Crystal record: Zr3P2S3 (P-62m)

This crystal was built from Hf3P2S3 (P-62m; itself a randomly generated crystal) by replacing Hf by Zr.

How was it computed?
PBEsol: plane-wave DFT (VASP), gave the structure
PET-OMat-S: machine-learned potential, relaxed for itself

Computing times, on virtual CPUs of a shared server
Method | k-points | One run
PBEsol (VASP) | 6×6×10 | 2.4 min on 1 CPU
PET-OMat-S | n/a | under 1 s on 1 CPU
One run is the wall time to compute the 8-atom cell from scratch, at fixed geometry with those k-points, plus any analysis of its bands, orbitals and charges, which differs between methods.

A machine-learned potential finds that this structure, once disturbed, distorts and gains at least 9 meV per atom. The density of states is a broadened average over interpolated bands, and can be 20% or more from the value at the Fermi level itself. The formation energy's elemental references include orthorhombic P and the S8 molecule.

Where are the atoms?
The crystal is hexagonal (P-62m). Its primitive cell in fractional coordinates:
a, b, c = 7.069, 7.069, 3.548 Å; α, β, γ = 90°, 90°, 120°
P 0.3333 0.6667 0
P 0.6667 0.3333 0
S 0.7541 0.7541 0.5
S 0 0.2459 0.5
S 0.2459 0 0.5
Zr 0 0.5988 0.5
Zr 0.4012 0.4012 0.5
Zr 0.5988 0 0.5

What does the calculation predict?
Property | Method and value
Formation energy (eV/atom) | PBEsol gives −1.248, PET-OMat-S gives −1.175
Volume per atom (Å³) | PBEsol gives 19.19, PET-OMat-S gives 20.06
Density of states at E_F (states/eV per atom) | PBEsol gives 0.21

It has no band gap in PBEsol, and the states at the Fermi level are mainly Zr d, P p and S p.

What is known of its stability?
At 0 K, PET-OMat-S finds it unstable against strain.